Relaxed structures: Pnma NiSi(111) on Pnma TiSi(110)

2 cells of NiSi(111) on 2 of TiSi(110), with [10-1] along [1-10]; the film is strained by +2.1% and −4.2% in the plane and +0.9% along its normal. The learned potential PET-MAD placed the film on the substrate, for up to three pairs of terminations. DFT then relaxed up to 6 Å on each side of the interface, with the rest of the substrate held and the rest of the film rigid, and the same atoms of each slab alone.

The interface (40 Ni, 72 Si and 32 Ti atoms), relaxed in r2SCAN+rVV10:
144
Lattice="0 7.4433 0 -9.9762 0 0 0 0 38.4" pbc="T T F"
Ti -8.03 5.649 7.201
Ti -3.042 5.649 7.201
Si -5.536 4.837 7.272
Si -0.548 4.837 7.272
Si -8.194 0.673 7.496
Si -3.206 0.673 7.496
Ti -5.611 7.326 8.151
Ti -0.623 7.326 8.151
Ti -9.339 2.788 8.578
Ti -4.351 2.788 8.578
Si -6.794 2.088 8.747
Si -1.806 2.088 8.747
Si -9.294 5.229 9.261
Si -4.306 5.229 9.261
Ti -6.86 4.489 9.634
Ti -1.872 4.489 9.634
Ti -8.126 7.371 10.079
Ti -3.138 7.371 10.079
Si -5.734 6.614 10.542
Si -0.746 6.614 10.542
Si -8.173 2.362 10.776
Si -3.185 2.362 10.776
Ti -5.622 1.622 11.18
Ti -0.634 1.622 11.18
Ti -9.341 4.475 11.687
Ti -4.353 4.475 11.687
Si -6.762 3.738 12.083
Si -1.774 3.738 12.083
Si -9.254 6.939 12.353
Si -4.266 6.939 12.353
Ti -6.843 6.191 12.771
Ti -1.855 6.191 12.771
Ti -8.121 1.627 13.241
Ti -3.133 1.627 13.241
Si -0.711 0.886 13.647
Si -5.689 0.863 13.678
Si -8.201 4.083 13.941
Si -3.208 4.092 13.944
Ti -0.633 3.36 14.341
Ti -5.621 3.315 14.362
Ti -9.35 6.227 14.811
Ti -4.33 6.219 14.844
Si -6.758 5.484 15.173
Si -1.808 5.489 15.258
Si -9.218 1.261 15.485
Si -4.239 1.194 15.584
Ti -1.805 0.509 15.946
Ti -6.816 0.47 16.006
Ti -8.066 3.389 16.415
Ti -3.106 3.355 16.374
Si -5.659 2.572 16.844
Si -0.678 2.657 16.765
Si -8.131 5.865 17.042
Ti -5.611 5.034 17.303
Si -3.182 5.747 17.289
Ti -0.596 5.127 17.464
Ti -9.248 0.556 17.89
Ti -4.29 0.568 18.188
Si -1.758 7.231 18.403
Si -6.587 7.025 18.554
Si -9.325 3.201 18.661
Si -4.314 3.241 18.744
Ti -1.875 2.32 18.941
Ti -6.975 2.122 18.968
Ni -7.856 5.025 19.107
Ni -4.896 5.389 19.753
Si -0.051 6.24 19.829
Ni -9.5 1.713 20.253
Si -8.011 0.097 20.52
Si -2.919 4.158 20.51
Ni -0.618 4.155 20.542
Ni -1.613 0.171 20.604
Ni -5.733 0.402 20.709
Si -8.211 3.457 20.947
Si -3.683 6.947 20.9
Si -5.682 2.728 20.954
Ni -3.561 1.872 21.058
Ni -8.626 5.563 21.435
Si -6.366 5.663 21.427
Si -1.315 2.166 21.539
Ni -4.551 4.232 22.114
Ni -9.606 0.385 22.244
Ni -7.391 1.745 22.224
Ni -2.348 5.6 22.251
Si -0.592 4.083 22.939
Si -5.625 0.211 23.007
Ni -3.341 0.338 23.24
Ni -8.308 4.032 23.338
Si -3.497 2.601 23.379
Si -6.107 3.196 23.533
Si -8.511 6.324 23.55
Si -1.138 6.943 23.608
Ni -1.229 1.814 23.73
Ni -6.222 5.487 23.712
Si -8.942 1.886 23.889
Si -3.951 5.647 23.881
Ni -7.219 0.374 24.608
Ni -2.248 4.112 24.562
Ni -5.041 1.656 24.868
Ni -0.072 5.351 24.926
Si -3.358 0.11 25.586
Si -8.346 3.831 25.586
Ni -1.095 0.243 25.819
Ni -6.083 3.965 25.819
Si -1.269 2.481 25.954
Si -6.257 6.202 25.954
Si -3.81 3.151 26.053
Si -8.798 6.872 26.053
Ni -8.976 1.665 26.188
Ni -3.988 5.387 26.188
Si -6.713 1.8 26.422
Si -1.724 5.521 26.422
Ni -5.013 0.25 27.117
Ni -0.025 3.972 27.117
Ni -2.83 1.553 27.374
Ni -7.818 5.274 27.374
Si -1.099 0.025 28.103
Si -6.087 3.746 28.103
Ni -8.825 0.167 28.277
Ni -3.836 3.888 28.277
Si -8.999 2.406 28.477
Si -4.011 6.127 28.477
Si -1.601 3.023 28.589
Si -6.59 6.745 28.589
Ni -6.73 1.572 28.685
Ni -1.742 5.294 28.685
Si -4.47 1.747 28.908
Si -9.458 5.469 28.908
Ni -2.738 0.163 29.604
Ni -7.726 3.885 29.604
Ni -0.56 1.465 29.968
Ni -5.548 5.186 29.968
Si -8.855 0.001 30.635
Si -3.867 3.723 30.635
Ni -1.558 3.711 30.801
Ni -6.547 7.433 30.801
Si -6.893 2.198 31.036
Si -1.905 5.92 31.036
Ni -4.632 1.546 31.118
Si -9.261 2.975 31.115
Ni -9.62 5.267 31.118
Si -4.273 6.696 31.115
Si -2.425 1.723 31.32
Si -7.413 5.445 31.32

The strained slab of Pnma NiSi(111) alone (40 Ni and 40 Si atoms), relaxed in r2SCAN+rVV10:
80
Lattice="0 7.4433 0 -9.9762 0 0 0 0 25.6" pbc="T T F"
Ni -6.805 4.351 7.049
Ni -4.596 5.415 7.185
Ni -9.644 1.509 7.317
Si -0.094 6.66 7.486
Si -7.811 0.261 7.729
Si -2.81 4.226 7.687
Si -5.694 2.771 8.046
Ni -0.549 4.462 7.997
Ni -5.595 0.527 8.068
Si -8.434 3.263 8.132
Si -3.536 7.113 8.064
Ni -3.536 2.01 8.412
Si -1.293 2.451 8.486
Ni -8.431 5.566 8.564
Si -6.209 5.825 8.624
Ni -1.582 0.34 8.666
Ni -4.439 4.211 9.375
Ni -9.293 0.439 9.517
Ni -7.244 1.813 9.565
Ni -2.317 5.614 9.56
Si -0.566 4.085 10.23
Si -5.538 0.248 10.287
Ni -3.278 0.37 10.533
Ni -8.262 4.023 10.519
Si -3.434 2.632 10.643
Si -6.003 3.254 10.744
Si -8.393 6.276 10.729
Ni -1.196 1.863 10.821
Si -1.002 7.002 10.79
Ni -6.177 5.507 10.885
Si -8.902 1.945 11.148
Si -3.914 5.66 11.122
Ni -7.174 0.387 11.84
Ni -2.192 4.121 11.827
Ni -4.989 1.683 12.107
Ni -0.012 5.389 12.123
Si -3.297 0.128 12.81
Si -8.286 3.85 12.81
Ni -1.035 0.262 13.043
Ni -6.023 3.983 13.043
Si -1.209 2.499 13.178
Si -6.197 6.221 13.178
Si -3.75 3.169 13.277
Si -8.738 6.891 13.277
Ni -8.916 1.684 13.412
Ni -3.928 5.405 13.412
Si -6.652 1.818 13.646
Si -1.664 5.54 13.646
Ni -4.953 0.269 14.341
Ni -9.941 3.99 14.341
Ni -2.77 1.571 14.598
Ni -7.758 5.293 14.598
Si -1.039 0.043 15.327
Si -6.027 3.765 15.327
Ni -8.764 0.185 15.501
Ni -3.776 3.907 15.501
Si -8.939 2.424 15.701
Si -3.951 6.146 15.701
Si -1.541 3.042 15.813
Si -6.529 6.763 15.813
Ni -6.67 1.591 15.909
Ni -1.682 5.312 15.909
Si -4.409 1.766 16.132
Si -9.398 5.487 16.132
Ni -2.678 0.181 16.828
Ni -7.666 3.903 16.828
Ni -0.5 1.483 17.192
Ni -5.488 5.205 17.192
Si -8.794 0.02 17.859
Si -3.806 3.741 17.859
Ni -6.487 0.008 18.025
Ni -1.498 3.73 18.025
Ni -4.572 1.564 18.342
Si -6.833 2.216 18.26
Si -9.201 2.993 18.339
Ni -9.56 5.286 18.342
Si -1.845 5.938 18.26
Si -4.213 6.715 18.339
Si -2.365 1.742 18.544
Si -7.353 5.463 18.544

The interface (40 Ni, 72 Si and 32 Ti atoms), relaxed in r2SCAN+rVV10:
144
Lattice="0 7.4433 0 -9.9762 0 0 0 0 38.4" pbc="T T F"
Si -8.141 0.611 6.956
Si -3.153 0.611 6.956
Ti -5.627 0.014 7.574
Ti -0.639 0.014 7.574
Ti -9.374 2.746 8.074
Ti -4.386 2.746 8.074
Si -6.843 2.145 8.157
Si -1.855 2.145 8.157
Si -9.343 5.261 8.427
Si -4.355 5.261 8.427
Ti -6.884 4.509 9.086
Ti -1.896 4.509 9.086
Ti -8.123 7.362 9.485
Ti -3.135 7.362 9.485
Si -5.708 6.593 9.904
Si -0.72 6.593 9.904
Si -8.161 2.371 10.208
Si -3.172 2.371 10.208
Ti -5.616 1.622 10.582
Ti -0.628 1.622 10.582
Ti -9.331 4.509 11.024
Ti -4.343 4.509 11.024
Si -6.744 3.751 11.49
Si -1.756 3.751 11.49
Si -9.251 6.955 11.756
Si -4.263 6.955 11.756
Ti -6.847 6.202 12.177
Ti -1.859 6.202 12.177
Ti -8.121 1.627 12.628
Ti -3.133 1.627 12.628
Si -5.71 0.879 13.046
Si -0.722 0.879 13.046
Si -8.204 4.101 13.325
Si -3.216 4.101 13.325
Ti -5.627 3.353 13.742
Ti -0.639 3.353 13.742
Ti -9.337 6.239 14.209
Ti -4.354 6.228 14.201
Si -6.755 5.471 14.636
Si -1.77 5.479 14.621
Si -4.265 1.242 14.896
Si -9.266 1.261 14.939
Ti -6.843 0.5 15.322
Ti -1.853 0.503 15.347
Ti -8.133 3.414 15.826
Ti -3.137 3.365 15.791
Si -5.7 2.639 16.15
Si -0.707 2.645 16.256
Si -8.174 5.929 16.449
Si -3.224 5.816 16.451
Ti -5.637 5.1 16.936
Ti -0.617 5.124 16.892
Ti -4.37 0.473 17.348
Ti -9.359 0.559 17.474
Si -1.903 7.233 17.8
Si -6.726 7.242 17.897
Si -4.369 2.855 18.107
Si -9.362 3.128 18.228
Ti -6.958 2.183 18.279
Ti -1.956 2.208 18.427
Ti -3.12 4.994 18.854
Ti -8.144 5.389 18.859
Si -5.855 4.115 19.312
Si -0.593 5.974 19.301
Ni -5.503 6.261 19.735
Ni -3.162 7.36 19.735
Ni -0.177 2.202 20.152
Ni -8.025 3.502 20.189
Si -7.186 0.24 20.362
Si -1.951 3.629 20.677
Ni -9.352 7.299 20.922
Ni -4.298 3.619 20.957
Si -1.606 0.798 21.119
Si -4.192 1.355 21.059
Ni -6.375 2.169 21.29
Si -9.216 5.08 21.288
Ni -1.536 5.916 21.335
Si -3.823 5.864 21.401
Si -6.464 4.78 21.455
Si -8.613 1.954 21.72
Ni -5.55 7.283 22.155
Ni -0.477 3.576 22.368
Ni -2.687 2.323 22.582
Ni -7.747 6.131 22.695
Si -4.394 3.854 23.226
Si -9.433 0.15 23.27
Ni -1.703 0.02 23.453
Ni -6.651 3.711 23.508
Si -6.508 1.439 23.555
Si -1.524 5.2 23.612
Si -3.964 0.804 23.674
Si -8.911 4.546 23.793
Ni -3.772 6.012 23.783
Ni -8.768 2.291 23.934
Si -1.064 2.146 24.125
Si -6.018 5.917 24.114
Ni -7.755 0.013 24.833
Ni -2.773 3.731 24.812
Ni -4.941 2.383 25.04
Ni -9.939 6.145 25.086
Si -1.661 0.253 25.782
Si -6.649 3.974 25.782
Ni -3.923 0.119 26.015
Ni -8.911 3.841 26.015
Si -8.737 1.604 26.15
Si -3.749 5.325 26.15
Si -6.197 0.933 26.25
Si -1.209 4.655 26.25
Ni -1.03 2.419 26.384
Ni -6.019 6.14 26.384
Si -3.294 2.284 26.618
Si -8.282 6.006 26.618
Ni -0.005 0.112 27.313
Ni -4.994 3.834 27.313
Ni -7.176 2.531 27.57
Ni -2.188 6.253 27.57
Si -3.919 0.338 28.299
Si -8.907 4.059 28.299
Ni -6.17 0.196 28.473
Ni -1.182 3.918 28.473
Si -1.007 1.678 28.673
Si -5.995 5.4 28.673
Si -8.405 1.061 28.785
Si -3.417 4.782 28.785
Ni -3.276 2.512 28.881
Ni -8.264 6.234 28.881
Si -5.537 2.337 29.104
Si -0.549 6.058 29.104
Ni -2.281 0.2 29.8
Ni -7.269 3.921 29.8
Ni -9.447 2.619 30.164
Ni -4.458 6.341 30.164
Si -6.14 0.361 30.831
Si -1.152 4.083 30.831
Ni -8.448 0.373 30.997
Ni -3.46 4.095 30.997
Si -3.113 1.886 31.233
Si -8.101 5.608 31.233
Si -0.746 1.109 31.311
Ni -5.374 2.539 31.314
Si -5.734 4.831 31.311
Ni -0.386 6.26 31.314
Si -7.581 2.361 31.517
Si -2.593 6.083 31.517

The interface (40 Ni, 72 Si and 32 Ti atoms), relaxed in r2SCAN+rVV10:
144
Lattice="0 7.4433 0 -9.9762 0 0 0 0 38.4" pbc="T T F"
Si -5.536 4.837 7.13
Si -0.548 4.837 7.13
Ti -8.03 5.649 7.059
Ti -3.042 5.649 7.059
Si -8.194 0.673 7.354
Si -3.206 0.673 7.354
Ti -5.611 7.326 8.008
Ti -0.623 7.326 8.008
Ti -9.339 2.788 8.435
Ti -4.351 2.788 8.435
Si -6.794 2.088 8.605
Si -1.806 2.088 8.605
Si -9.294 5.229 9.118
Si -4.306 5.229 9.118
Ti -6.86 4.489 9.492
Ti -1.872 4.489 9.492
Ti -8.126 7.371 9.937
Ti -3.138 7.371 9.937
Si -5.734 6.614 10.4
Si -0.746 6.614 10.4
Si -8.173 2.362 10.633
Si -3.185 2.362 10.633
Ti -5.622 1.622 11.038
Ti -0.634 1.622 11.038
Ti -9.341 4.475 11.544
Ti -4.353 4.475 11.544
Si -6.762 3.738 11.941
Si -1.774 3.738 11.941
Si -9.254 6.939 12.211
Si -4.266 6.939 12.211
Ti -6.843 6.191 12.628
Ti -1.855 6.191 12.628
Ti -8.121 1.627 13.098
Ti -3.133 1.627 13.098
Si -5.703 0.881 13.506
Si -0.711 0.869 13.528
Si -8.197 4.098 13.807
Si -3.212 4.104 13.774
Ti -0.633 3.34 14.208
Ti -5.62 3.362 14.195
Ti -9.331 6.218 14.721
Ti -4.356 6.212 14.69
Si -6.803 5.493 15.124
Si -1.805 5.48 15.085
Si -9.236 1.224 15.398
Si -4.253 1.23 15.35
Ti -6.837 0.518 15.793
Ti -1.835 0.467 15.847
Ti -3.083 3.345 16.162
Ti -8.118 3.381 16.265
Si -5.682 2.662 16.616
Si -0.684 2.604 16.655
Si -3.179 5.767 17.076
Si -8.182 5.755 17.18
Ti -0.646 5.04 17.272
Ti -5.628 5.136 17.346
Ti -4.282 0.588 17.795
Ti -9.302 0.561 17.892
Si -6.682 7.274 18.235
Si -4.228 3.308 18.375
Si -1.667 7.037 18.423
Si -9.324 3.141 18.621
Ti -2.006 2.094 18.704
Ti -6.803 2.421 18.862
Ni -9.72 5.838 19.56
Ni -4.45 1.944 20.077
Si -5.793 4.723 20.169
Si -8.023 7.312 20.209
Ni -5.688 7.105 20.309
Si -3.186 0.205 20.361
Si -2.948 3.759 20.408
Si -0.696 1.087 20.53
Ni -0.654 3.545 20.478
Si -8.292 4.243 20.613
Ni -8.585 1.98 20.84
Ni -3.783 5.675 21.066
Si -1.425 5.701 21.091
Si -6.324 1.827 21.258
Ni -2.477 1.977 21.798
Ni -4.661 3.457 21.933
Ni -9.593 7.136 21.854
Ni -7.376 5.828 21.964
Si -0.73 3.673 22.737
Si -5.65 7.311 22.68
Ni -8.422 3.545 22.951
Ni -3.403 7.253 23.042
Si -8.584 1.3 23.14
Si -1.212 0.68 23.221
Si -3.591 5.005 23.232
Si -6.209 4.382 23.276
Ni -6.308 2.098 23.441
Ni -1.318 5.838 23.415
Si -4.014 1.947 23.558
Si -9.014 5.688 23.583
Ni -2.334 3.499 24.311
Ni -7.318 7.238 24.277
Ni -0.163 2.23 24.576
Ni -5.162 5.961 24.605
Si -3.454 0.056 25.288
Si -8.442 3.778 25.288
Ni -6.18 3.644 25.521
Ni -1.192 7.366 25.521
Si -6.354 1.407 25.656
Si -1.366 5.129 25.656
Si -8.895 0.737 25.756
Si -3.907 4.459 25.756
Ni -4.085 2.222 25.891
Ni -9.073 5.944 25.891
Si -1.821 2.088 26.124
Si -6.809 5.81 26.124
Ni -0.121 3.621 26.795
Ni -5.109 7.343 26.795
Ni -7.92 2.333 27.083
Ni -2.931 6.054 27.083
Si -1.22 0.159 27.796
Si -6.209 3.881 27.796
Ni -8.93 0.014 28.009
Ni -3.942 3.736 28.009
Si -6.693 0.82 28.228
Si -4.117 1.483 28.157
Si -1.705 4.541 28.228
Si -9.105 5.205 28.157
Ni -1.856 2.299 28.415
Ni -6.844 6.02 28.415
Si -9.563 2.172 28.609
Si -4.575 5.894 28.609
Ni -2.88 0.02 29.324
Ni -7.868 3.742 29.324
Ni -5.736 2.38 29.527
Ni -0.748 6.102 29.527
Si -9.028 0.21 30.352
Si -4.04 3.932 30.352
Ni -6.755 0.217 30.471
Ni -1.767 3.938 30.471
Si -4.51 0.906 30.764
Ni -9.838 2.358 30.804
Si -9.498 4.628 30.764
Ni -4.85 6.079 30.804
Si -2.249 1.812 30.875
Si -7.237 5.533 30.875
Si -7.569 2.224 31.106
Si -2.581 5.945 31.106
Ni -1.023 0.102 31.418
Ni -6.011 3.823 31.418

The strained slab of Pnma NiSi(111) alone (40 Ni and 40 Si atoms), relaxed in r2SCAN+rVV10:
80
Lattice="0 7.4433 0 -9.9762 0 0 0 0 25.6" pbc="T T F"
Ni -4.173 1.961 7.042
Ni -9.161 5.683 7.042
Si -2.63 3.581 7.351
Si -7.618 7.302 7.351
Si -3.012 0.242 7.68
Si -0.71 1.16 7.701
Ni -0.369 3.408 7.724
Si -7.999 3.963 7.68
Si -5.698 4.882 7.701
Ni -5.357 7.13 7.724
Ni -8.439 1.829 8.03
Ni -3.451 5.55 8.03
Si -6.156 1.837 8.107
Si -1.168 5.559 8.107
Ni -4.483 3.408 8.945
Ni -9.471 7.129 8.945
Ni -2.333 2.054 9.149
Ni -7.322 5.775 9.149
Si -0.653 3.637 9.899
Si -5.641 7.359 9.899
Ni -8.359 3.509 10.092
Ni -3.371 7.231 10.092
Si -1.1 0.598 10.333
Si -8.5 1.26 10.259
Si -6.088 4.32 10.333
Si -3.511 4.982 10.259
Ni -6.256 2.076 10.462
Ni -1.268 5.798 10.463
Si -3.993 1.931 10.701
Si -8.981 5.652 10.701
Ni -2.29 3.485 11.434
Ni -7.278 7.207 11.434
Ni -0.115 2.187 11.691
Ni -5.103 5.909 11.691
Si -3.405 0.025 12.39
Si -8.393 3.746 12.39
Ni -6.131 3.613 12.623
Ni -1.143 7.334 12.623
Si -6.305 1.376 12.758
Si -1.317 5.097 12.758
Si -8.846 0.705 12.857
Si -3.858 4.427 12.857
Ni -4.036 2.191 12.992
Ni -9.024 5.912 12.992
Si -1.772 2.056 13.226
Si -6.761 5.778 13.226
Ni -0.072 3.589 13.896
Ni -5.06 7.311 13.896
Ni -7.871 2.301 14.185
Ni -2.883 6.023 14.185
Si -1.171 0.127 14.898
Si -6.16 3.849 14.898
Ni -3.893 3.704 15.111
Ni -8.881 7.426 15.111
Si -6.644 0.788 15.33
Si -4.068 1.452 15.259
Si -1.656 4.51 15.33
Si -9.056 5.173 15.259
Ni -1.807 2.267 15.516
Ni -6.795 5.989 15.516
Si -9.514 2.141 15.71
Si -4.526 5.862 15.71
Ni -7.82 3.71 16.426
Ni -2.831 7.432 16.426
Ni -5.688 2.349 16.629
Ni -0.699 6.07 16.629
Si -8.979 0.179 17.453
Si -3.991 3.9 17.453
Ni -6.706 0.185 17.573
Ni -1.718 3.907 17.573
Si -4.461 0.874 17.865
Ni -9.789 2.326 17.905
Si -9.449 4.596 17.865
Ni -4.801 6.047 17.905
Si -2.2 1.78 17.976
Si -7.188 5.502 17.976
Si -7.52 2.192 18.208
Si -2.532 5.914 18.208
Ni -0.974 0.07 18.52
Ni -5.962 3.792 18.52
